Relaxed crystal structures

Sc2V4O9 (C2/c), relaxed in r2SCAN+U:
{"group": "C2/c", "cell": {"a": 8.932, "b": 5.124, "c": 13.993, "beta": 90.52}, "sites": [["Sc", "8f", 0.0026, 0.0091, 0.1447], ["V", "8f", 0.1629, 0.4943, 0.515], ["V", "8f", 0.1651, 0.4865, 0.8145], ["O", "4e", 0, 0.3194, 0.25], ["O", "8f", 0.0081, 0.3504, 0.9176], ["O", "8f", 0.1563, 0.1476, 0.7521], ["O", "8f", 0.1709, 0.2164, 0.4157], ["O", "8f", 0.1881, 0.1634, 0.0806]]}

SrV10O15 (Cmce), relaxed in r2SCAN:
{"group": "Cmce", "cell": {"a": 11.426, "b": 10.046, "c": 9.438}, "sites": [["Sr", "4a", 0, 0, 0], ["V", "8f", 0, 0.1799, 0.3652], ["V", "16g", 0.1258, 0.0865, 0.6401], ["V", "16g", 0.2456, 0.1676, 0.1162], ["O", "4b", 0.5, 0, 0], ["O", "8d", 0.2533, 0, 0], ["O", "8e", 0.25, 0.3261, 0.25], ["O", "8f", 0, 0.1527, 0.7569], ["O", "16g", 0.1208, 0.2558, 0.0019], ["O", "16g", 0.1266, 0.0885, 0.2543]]}
